Relaxed structures from a DFT study of an ordered monolayer of the thiol C11H24OS (R-SH → RS* + ½ H2, R = 11-hydroxyundecyl) on bare Co(0001)

They can include metastable forms, forms that only their symmetry keeps from distorting, and reference structures, such as a clean host or a free molecule. Many lattices were held, and may come from another functional. Learned potentials proposed many of the starting structures, and made any amorphous part.

A slab (22 C, 28 Co, 46 H, 2 O and 2 S atoms, net moment 45 μB), relaxed in rev-vdW-DF2 with the first 14 atoms held:
100
Lattice="-8.6217 -2.1333 0 0 -4.2666 0 0 0 42" pbc="T T F"
Co -6.158 -4.978 1
Co -3.695 -4.978 1
Co -7.39 -2.844 1
Co -4.927 -2.844 1
Co -2.463 -2.844 1
Co 0 -2.844 1
Co -1.232 -0.711 1
Co -7.39 -5.689 3.001
Co -6.158 -3.556 3.001
Co -3.695 -3.555 3.001
Co -1.232 -3.555 3.001
Co -4.927 -1.422 3.001
Co -2.463 -1.422 3.001
Co 0 -1.422 3.001
Co -8.613 -4.973 5.04
Co -6.155 -4.99 5.01
Co -3.696 -4.977 5.039
Co -2.456 -2.856 5.025
Co -7.396 -2.84 5.047
Co -4.909 -2.847 5.01
Co -1.223 -0.715 5.037
Co -6.145 -3.555 6.914
Co -7.369 -5.649 6.998
Co -3.687 -3.566 6.997
Co -1.208 -3.559 6.964
Co -4.942 -1.45 6.966
Co -2.455 -1.459 6.954
Co -0.019 -1.417 7.022
S -3.939 -4.922 8.741
S -8.224 -2.286 8.819
H -1.458 -2.86 9.358
H -5.929 -3.774 9.549
C -0.865 -3.598 9.93
C -5.192 -4.442 10.028
H -1.544 -4.409 10.238
H -5.711 -5.374 10.31
H -8.192 -4.221 10.758
H -3.993 -2.86 10.855
C -0.166 -2.947 11.115
C -4.505 -3.777 11.203
H -8.071 -5.797 11.56
H -3.715 -4.444 11.599
H -1.902 -1.805 11.738
H -6.286 -2.779 11.916
C -1.16 -2.494 12.189
C -5.494 -3.441 12.317
H -1.738 -3.368 12.543
H -6.008 -4.364 12.645
H -8.575 -3.043 13.041
H -4.313 -1.85 13.181
C -0.49 -1.814 13.383
C -4.825 -2.773 13.513
H -8.333 -4.62 13.794
H -4.026 -3.436 13.902
H -2.252 -0.772 14.088
H -6.596 -1.779 14.25
C -1.466 -1.438 14.497
C -5.797 -2.441 14.639
H -1.993 -2.347 14.844
H -6.308 -3.365 14.971
H -0.282 -4.102 15.344
H -4.614 -5.115 15.498
C -0.795 -0.754 15.687
C -5.125 -1.772 15.833
H -8.617 -3.546 16.082
H -4.323 -2.434 16.218
H -2.561 -4.011 16.427
H -6.891 -5.043 16.581
C -1.761 -4.671 16.818
C -6.089 -5.705 16.966
H -2.273 -1.324 17.161
H -6.598 -2.362 17.302
H -0.576 -3.07 17.664
H -4.9 -4.112 17.816
C -1.082 -3.992 18.007
C -5.409 -5.034 18.156
H -0.278 -0.383 18.392
H -4.605 -1.428 18.537
H -2.845 -2.991 18.758
H -7.172 -4.038 18.906
C -2.042 -3.649 19.145
C -6.368 -4.695 19.293
H -2.548 -4.57 19.49
H -6.872 -5.618 19.636
H -0.85 -2.043 19.984
H -5.174 -3.091 20.128
C -1.351 -2.967 20.326
C -5.676 -4.014 20.472
H -0.564 -3.626 20.735
H -4.889 -4.675 20.88
H -3.15 -1.999 21.05
H -7.473 -3.044 21.198
C -2.313 -2.613 21.442
C -6.637 -3.658 21.588
H -2.75 -3.531 21.878
H -7.075 -4.575 22.025
O -1.584 -1.874 22.443
O -5.9 -2.922 22.585
H -2.192 -1.686 23.18
H -6.507 -2.72 23.32

A slab (22 C, 28 Co, 46 H, 2 O and 2 S atoms, net moment 45.2 μB), relaxed in rev-vdW-DF2 with the first 14 atoms held:
100
Lattice="-8.6217 -2.1333 0 0 -4.2666 0 0 0 42" pbc="T T F"
Co -6.158 -4.978 1
Co -3.695 -4.978 1
Co -7.39 -2.844 1
Co -4.927 -2.844 1
Co -2.463 -2.844 1
Co 0 -2.844 1
Co -1.232 -0.711 1
Co -7.39 -5.689 3.001
Co -6.158 -3.556 3.001
Co -3.695 -3.555 3.001
Co -1.232 -3.555 3.001
Co -4.927 -1.422 3.001
Co -2.463 -1.422 3.001
Co 0 -1.422 3.001
Co -6.15 -4.978 5.019
Co -3.689 -4.976 5.05
Co -7.392 -2.84 5.027
Co -4.918 -2.834 5.03
Co -2.46 -2.848 5.032
Co -0.005 -2.838 5.043
Co -1.226 -0.717 5.026
Co -6.157 -3.536 6.938
Co -7.378 -5.685 6.964
Co -8.586 -3.551 7.001
Co -1.216 -3.586 6.986
Co -3.711 -3.525 6.985
Co -4.964 -1.408 6.999
Co -2.453 -1.437 6.978
S -3.694 -5.056 8.712
S -0.442 -2.587 8.806
H -7.095 -1.918 9.23
C -7.712 -5.486 9.831
H -4.682 -2.6 9.967
H -7.068 -4.646 10.142
C -4.259 -1.63 10.277
H -0.308 -0.659 10.646
H -5.067 -5.257 10.667
H -2.377 -2.476 10.88
C -8.345 -6.197 11.017
C -3.148 -1.807 11.3
H -0.447 -3.382 11.502
H -2.653 -0.836 11.496
H -6.567 -3.045 11.559
C -7.308 -2.38 12.043
H -6.737 -5.765 12.391
H -4.244 -3.33 12.379
C -3.711 -2.384 12.604
H -8.457 -3.994 12.913
H -4.481 -1.696 13.004
C -7.916 -3.09 13.248
H -1.892 -3.334 13.29
C -2.665 -2.648 13.686
H -0.058 -0.302 13.71
H -6.109 -4.123 13.839
H -2.141 -1.705 13.935
C -6.877 -3.469 14.298
H -6.337 -2.558 14.621
H -3.805 -4.185 14.694
C -3.271 -3.25 14.955
H -7.993 -5.086 15.202
H -4.046 -2.564 15.35
C -7.468 -4.166 15.52
H -1.468 -4.22 15.655
H -8.245 -3.516 15.969
H -5.645 -5.158 16.129
C -2.251 -3.544 16.053
H -1.728 -2.608 16.331
C -6.425 -4.512 16.58
H -5.904 -3.589 16.896
H -3.386 -0.843 17.028
C -2.866 -4.172 17.304
H -7.537 -1.867 17.473
H -3.649 -3.5 17.706
C -7.019 -5.212 17.799
H -1.052 -0.862 17.984
H -7.806 -4.568 18.24
C -1.835 -4.458 18.392
H -5.195 -1.921 18.432
H -1.312 -3.518 18.652
C -5.996 -5.566 18.879
H -5.504 -4.647 19.245
H -2.901 -1.772 19.429
H -7.119 -2.968 19.653
C -2.404 -0.813 19.669
C -6.637 -2.054 20.043
H -3.191 -4.423 20.086
H -0.526 -1.695 20.285
H -7.433 -5.694 20.484
H -4.759 -2.91 20.712
C -1.303 -1.03 20.704
H -0.804 -4.333 20.91
C -5.67 -2.459 21.149
H -5.368 -1.565 21.726
H -2.176 -2.622 21.897
O -6.21 -3.474 22.011
C -1.758 -1.606 22.029
H -7.121 -3.238 22.286
H -2.545 -0.974 22.487
O -0.588 -1.647 22.877
H -0.767 -2.21 23.65

A slab (22 C, 28 Co, 46 H, 2 O and 2 S atoms, net moment 45 μB), relaxed in rev-vdW-DF2 with the first 14 atoms held:
100
Lattice="-8.6217 -2.1333 0 0 -4.2666 0 0 0 42" pbc="T T F"
Co -6.158 -4.978 1
Co -3.695 -4.978 1
Co -7.39 -2.844 1
Co -4.927 -2.844 1
Co -2.463 -2.844 1
Co 0 -2.844 1
Co -1.232 -0.711 1
Co -7.39 -5.689 3.001
Co -6.158 -3.556 3.001
Co -3.695 -3.555 3.001
Co -1.232 -3.555 3.001
Co -4.927 -1.422 3.001
Co -2.463 -1.422 3.001
Co 0 -1.422 3.001
Co -8.615 -4.988 5.015
Co -6.159 -4.975 5.04
Co -3.684 -4.977 5.04
Co -4.915 -2.854 5.025
Co -7.368 -2.844 5.017
Co -2.454 -2.837 5.047
Co -1.232 -0.705 5.049
Co -8.603 -3.547 6.922
Co -7.404 -5.708 6.982
Co -6.14 -3.565 7
Co -3.668 -3.561 6.982
Co -1.209 -3.506 7.003
Co -4.919 -1.457 6.952
Co -2.482 -1.415 7.024
S -6.443 -4.879 8.772
S -2.151 -4.347 8.813
H -3.943 -2.757 9.467
H -8.314 -3.525 9.575
C -3.347 -3.517 10.001
C -7.655 -4.272 10.052
H -8.267 -5.149 10.326
H -4.027 -4.325 10.317
H -1.989 -2.052 10.813
H -6.355 -2.789 10.915
C -6.91 -3.689 11.24
C -2.584 -2.911 11.173
H -6.15 -4.415 11.593
H -1.862 -3.653 11.567
H -4.272 -1.759 11.905
H -0.008 -0.51 12.038
C -3.523 -2.472 12.303
C -7.851 -3.346 12.395
H -8.39 -4.259 12.712
H -4.1 -3.347 12.657
H -2.258 -0.928 13.151
H -6.604 -1.813 13.276
C -2.796 -1.833 13.489
C -7.126 -2.737 13.593
H -6.331 -3.431 13.931
H -2.015 -2.528 13.856
H -4.524 -5.059 14.277
H -0.238 -3.878 14.418
C -3.729 -1.471 14.646
C -8.054 -2.424 14.763
H -4.253 -2.382 14.993
H -8.563 -3.352 15.088
H -2.505 -4.161 15.489
H -6.829 -5.131 15.626
C -3.019 -0.813 15.831
C -7.34 -6.057 15.954
H -2.218 -1.486 16.196
H -6.536 -2.468 16.304
H -4.761 -4.069 16.622
H -0.461 -2.933 16.76
C -3.956 -4.737 16.99
C -8.276 -5.737 17.117
H -4.466 -1.39 17.335
H -0.16 -0.264 17.448
H -2.743 -3.152 17.831
H -7.062 -4.165 17.974
C -3.254 -4.072 18.174
C -7.574 -5.087 18.308
H -2.453 -4.739 18.547
H -6.773 -5.76 18.673
H -5.002 -3.061 18.945
H -0.704 -1.955 19.081
C -4.201 -3.726 19.324
C -8.523 -4.754 19.458
H -4.712 -4.646 19.667
H -0.409 -3.543 19.795
H -2.989 -2.137 20.167
H -7.311 -3.169 20.305
C -3.499 -3.057 20.506
C -7.826 -4.087 20.643
H -2.719 -3.726 20.911
H -7.049 -4.759 21.053
H -5.284 -2.069 21.239
H -0.993 -0.962 21.36
C -4.457 -2.697 21.626
C -0.168 -1.588 21.755
H -4.907 -3.611 22.055
H -0.623 -2.5 22.185
O -3.716 -1.976 22.632
O -8.055 -2.998 22.763
H -4.329 -1.763 23.36
H -0.047 -0.652 23.489

A slab (11 C, 16 Co, 23 H, 1 O and 1 S atoms, net moment 26.2 μB), relaxed in rev-vdW-DF2 with the first 8 atoms held:
52
Lattice="2.4633 4.2666 0 -4.9267 0 0 0 0 42" pbc="T T F"
Co -2.463 1.422 1
Co 0 1.422 1
Co -1.232 3.555 1
Co 1.232 3.555 1
Co -3.695 0.711 3.001
Co -1.232 0.711 3.001
Co -2.463 2.844 3.001
Co 0 2.844 3.001
Co -2.46 1.422 5.014
Co 0.015 1.419 5.033
Co 1.242 3.548 5.032
Co -1.227 3.553 5.043
Co -1.22 0.707 6.932
Co -3.673 0.733 7
Co -2.486 2.818 7.001
Co 0.019 2.836 6.979
S -1.408 3.642 8.715
H -0.371 0.973 9.851
H 0.891 3.097 10.141
C -4.755 0.078 10.201
C 1.711 3.326 10.844
H -3.95 0.398 10.885
H -2.671 2.377 11.011
H -1.808 0.547 12.013
H -0.687 2.695 12.144
C 1.151 3.837 12.175
C 0.168 2.868 12.826
H 0.658 1.882 12.949
H 1.985 4.036 12.874
H -3.306 0.059 14.07
H -2.168 2.181 14.175
C -0.343 3.343 14.185
C -1.306 2.359 14.846
H 0.517 3.521 14.858
H -0.804 1.377 14.954
H -2.31 3.804 16.104
H -3.632 1.658 16.195
C -1.81 2.821 16.211
C -2.771 1.834 16.869
H -0.947 2.997 16.881
H -2.27 0.853 16.976
H 1.159 3.282 18.135
H -0.178 1.123 18.199
C -3.278 2.295 18.235
C 0.68 1.303 18.872
H -2.42 2.453 18.914
H -3.743 0.329 19.01
H -0.363 2.75 20.101
C 0.155 1.777 20.212
O -0.758 0.775 20.713
H 0.995 1.928 20.919
H -1.183 1.126 21.517

A slab (11 C, 16 Co, 23 H, 1 O and 1 S atoms, net moment 26 μB), relaxed in rev-vdW-DF2 with the first 8 atoms held:
52
Lattice="-4.9267 0 0 0 -4.2666 0 0 0 42" pbc="T T F"
Co -2.463 -2.844 1
Co 0 -2.844 1
Co -3.695 -0.711 1
Co -1.232 -0.711 1
Co -3.695 -3.555 3.001
Co -1.232 -3.555 3.001
Co -2.463 -1.422 3.001
Co 0 -1.422 3.001
Co -4.926 -2.849 5.05
Co -2.463 -2.847 5.025
Co -3.701 -0.708 5.027
Co -1.229 -0.707 5.025
Co -2.464 -1.407 6.936
Co -3.658 -3.565 7.002
Co -1.26 -3.565 7.003
Co -0.006 -1.418 6.986
S -4.878 -2.847 8.695
H -4.08 -0.961 9.997
H -1.626 -0.78 10.147
C -4.686 -1.844 10.258
C -1.107 -1.464 10.847
H -4.11 -2.489 10.945
H -1.737 -2.369 10.936
H -0.328 -4.162 12.128
C -0.947 -0.809 12.222
H -2.844 -4.031 12.251
H -0.376 -1.49 12.885
C -2.27 -0.457 12.898
H -2.889 -1.37 12.988
H -1.46 -3.188 14.191
C -2.083 -4.098 14.281
H -3.973 -3.048 14.354
H -1.503 -0.529 14.917
C -3.391 -3.748 14.985
H -4.014 -0.393 15.077
H -2.565 -2.22 16.278
C -3.188 -3.13 16.369
H -0.152 -2.084 16.44
H -2.607 -3.831 17.001
C -4.495 -2.779 17.076
H -0.19 -3.691 17.171
H -3.675 -1.242 18.361
C -4.297 -2.151 18.456
H -1.271 -1.111 18.484
H -3.719 -2.842 19.098
C -0.691 -1.792 19.134
H -1.312 -2.696 19.272
H -4.806 -0.207 20.363
C -0.5 -1.115 20.478
O -1.805 -0.778 20.997
H -4.892 -1.789 21.178
H -1.694 -0.137 21.723

A slab (11 C, 16 Co, 23 H, 1 O and 1 S atoms, net moment 26 μB), relaxed in rev-vdW-DF2 with the first 8 atoms held:
52
Lattice="-4.9267 0 0 0 -4.2666 0 0 0 42" pbc="T T F"
Co -2.463 -2.844 1
Co 0 -2.844 1
Co -3.695 -0.711 1
Co -1.232 -0.711 1
Co -3.695 -3.555 3.001
Co -1.232 -3.555 3.001
Co -2.463 -1.422 3.001
Co 0 -1.422 3.001
Co -2.463 -2.837 5.035
Co -0.006 -2.837 5.033
Co -3.699 -0.719 5.013
Co -1.234 -0.711 5.054
Co -3.698 -3.559 6.934
Co -1.23 -3.569 6.975
Co -4.905 -1.416 7.009
Co -2.495 -1.403 7.006
S -1.252 -1.968 8.718
H -0.565 -0.039 10.015
H -3.044 -4.197 10.087
C -1.151 -0.937 10.266
C -2.523 -0.584 10.813
H -3.133 -1.503 10.903
H -0.579 -1.559 10.976
H -1.794 -3.246 12.073
H -4.31 -3.132 12.147
C -2.405 -4.163 12.177
C -3.744 -3.807 12.819
H -1.841 -0.555 12.867
H -4.359 -0.455 12.917
H -2.972 -2.237 14.096
C -3.586 -3.153 14.192
H -0.56 -2.118 14.222
H -3.009 -3.832 14.85
C -4.909 -2.805 14.871
H -0.599 -3.72 14.964
H -4.116 -1.255 16.158
C -4.732 -2.171 16.251
H -1.705 -1.139 16.29
H -4.152 -2.858 16.897
C -1.124 -1.826 16.939
H -1.739 -2.741 17.032
H -0.326 -0.276 18.224
C -0.947 -1.186 18.316
H -2.85 -0.149 18.315
H -0.374 -1.871 18.971
C -2.278 -0.827 18.976
H -2.899 -1.731 19.109
H -1.477 -3.506 20.209
C -2.105 -0.143 20.32
O -3.416 -4.062 20.818
H -1.585 -0.816 21.031
H -3.312 -3.417 21.541

A slab (11 C, 20 Co, 23 H, 1 O and 1 S atoms, net moment 32.3 μB), relaxed in rev-vdW-DF2 with the first 10 atoms held:
56
Lattice="-6.1583 -2.1333 0 0 -4.2666 0 0 0 42" pbc="T T F"
Co -3.695 -4.978 1
Co -4.927 -2.844 1
Co -2.463 -2.844 1
Co 0 -2.844 1
Co -1.232 -0.711 1
Co -4.927 -5.689 3.001
Co -3.695 -3.555 3.001
Co -1.232 -3.555 3.001
Co -2.463 -1.422 3.001
Co 0 -1.422 3.001
Co -3.692 -4.971 5.029
Co -4.923 -2.845 5.034
Co -0.005 -2.845 5.03
Co -1.238 -0.706 5.026
Co -2.464 -2.844 5.062
Co -4.938 -5.687 6.952
Co -3.752 -3.575 7.018
Co -1.176 -3.575 7.013
Co -2.468 -1.408 6.993
Co 0 -1.421 6.951
S -2.407 -2.851 8.662
H -0.469 -0.715 9.761
H -6.032 -4.48 10.103
C -2.013 -2.116 10.323
C -0.598 -1.579 10.441
H -2.769 -1.328 10.484
H -2.192 -2.93 11.045
H -4.93 -1.841 11.483
H -4.315 -3.476 11.764
C -0.307 -1.179 11.891
C -5.068 -2.742 12.113
H -1.059 -0.439 12.229
H -0.443 -2.063 12.545
H -3.277 -5.175 13.242
H -2.655 -2.54 13.522
C -4.812 -2.396 13.581
H -5.582 -5.943 13.924
C -3.427 -1.819 13.857
H -4.957 -3.305 14.198
H -1.651 -4.275 14.981
H -1.039 -1.639 15.279
C -3.196 -1.48 15.329
C -1.807 -0.91 15.606
H -3.962 -5.023 15.669
H -3.351 -2.387 15.945
H -0.006 -3.379 16.657
H -5.566 -2.872 17.038
C -1.573 -0.55 17.073
C -0.172 -4.255 17.311
H -2.337 -4.083 17.395
H -1.739 -1.446 17.701
C -6.092 -5.959 18.746
O -4.77 -5.389 18.827
H -0.696 -3.081 19.051
H -0.022 -0.432 19.425
H -4.652 -4.991 19.708

A slab (11 C, 20 Co, 23 H, 1 O and 1 S atoms, net moment 32.2 μB), relaxed in rev-vdW-DF2 with the first 10 atoms held:
56
Lattice="-6.1583 -2.1333 0 0 -4.2666 0 0 0 42" pbc="T T F"
Co -3.695 -4.978 1
Co -4.927 -2.844 1
Co -2.463 -2.844 1
Co 0 -2.844 1
Co -1.232 -0.711 1
Co -4.927 -5.689 3.001
Co -3.695 -3.555 3.001
Co -1.232 -3.555 3.001
Co -2.463 -1.422 3.001
Co 0 -1.422 3.001
Co -3.697 -4.976 5.024
Co -4.928 -2.834 5.035
Co -2.454 -2.843 5.027
Co -1.225 -0.701 5.04
Co 0 -2.839 5.063
Co -4.883 -5.692 7.003
Co -1.279 -3.574 7.023
Co -6.151 -3.531 6.993
Co -3.675 -3.549 6.952
Co -2.485 -1.418 6.95
S -6.152 -5.146 8.699
H -4.118 -2.924 9.731
H -0.387 -0.593 10.193
C -5.897 -6.105 10.279
H -3.801 -1.326 10.418
C -4.446 -2.219 10.52
H -0.127 -3.316 11.074
H -2.523 -4.047 11.459
C -4.266 -2.843 11.906
H -4.94 -3.716 12.011
H -2.153 -2.417 12.04
C -2.832 -3.28 12.195
H -4.589 -2.12 12.68
H -0.958 -0.835 13.221
C -2.654 -3.816 13.616
H -0.525 -3.464 13.73
H -3.364 -4.652 13.782
C -1.237 -4.292 13.924
H -2.941 -3.029 14.339
H -5.514 -3.919 14.952
C -1.058 -0.516 15.36
H -5.089 -2.284 15.467
H -1.765 -1.344 15.561
C -5.795 -3.116 15.661
H -1.337 -3.976 16.064
H -3.846 -4.799 16.606
C -5.598 -3.62 17.091
H -3.473 -3.182 17.227
H -0.123 -2.339 17.274
C -4.153 -4.046 17.354
H -5.909 -2.835 17.805
C -3.936 -4.637 18.734
O -2.547 -5.007 18.848
H -4.584 -5.522 18.874
H -4.204 -3.898 19.518
H -2.445 -1.369 19.585

A slab (11 C, 20 Co, 23 H, 1 O and 1 S atoms, net moment 32.3 μB), relaxed in rev-vdW-DF2 with the first 10 atoms held:
56
Lattice="-6.1583 -2.1333 0 0 -4.2666 0 0 0 42" pbc="T T F"
Co -3.695 -4.978 1
Co -4.927 -2.844 1
Co -2.463 -2.844 1
Co 0 -2.844 1
Co -1.232 -0.711 1
Co -4.927 -5.689 3.001
Co -3.695 -3.555 3.001
Co -1.232 -3.555 3.001
Co -2.463 -1.422 3.001
Co 0 -1.422 3.001
Co -6.148 -4.974 5.026
Co -3.693 -4.969 5.045
Co -4.921 -2.833 5.041
Co -2.465 -2.833 5.043
Co -1.236 -0.706 5.019
Co 0 -1.426 6.947
Co -4.976 -5.679 7.01
Co -1.231 -3.56 6.951
Co -3.697 -3.535 6.998
Co -2.407 -1.411 7.006
S -3.639 -2.062 8.697
H -1.562 -4.16 9.632
H -3.956 -3.927 10.207
C -3.3 -3.04 10.246
H -1.199 -2.534 10.239
C -1.84 -3.42 10.408
H -3.631 -2.384 11.067
H -6.05 -3.109 11.361
H -5.628 -5.718 11.818
C -1.592 -3.982 11.811
H -2.271 -4.84 11.994
C -0.153 -0.157 12.059
H -1.866 -3.217 12.563
H -4.412 -4.058 13.132
C -6.085 -2.738 13.504
H -3.95 -2.402 13.55
H -0.639 -1.419 13.748
C -4.665 -3.212 13.8
H -0.18 -4.036 14.185
H -2.774 -4.931 14.864
C -4.459 -3.633 15.254
H -2.326 -3.281 15.314
H -5.169 -4.445 15.509
C -3.036 -4.1 15.548
H -4.715 -2.791 15.925
H -1.079 -1.49 16.529
C -2.824 -4.554 16.993
H -0.695 -4.121 17.095
H -3.508 -5.395 17.214
C -1.378 -0.71 17.253
H -3.12 -3.741 17.681
C -1.154 -1.253 18.652
O -5.919 -3.735 18.78
H -1.793 -2.141 18.819
H -1.434 -4.759 19.41
H -5.816 -4.358 19.522
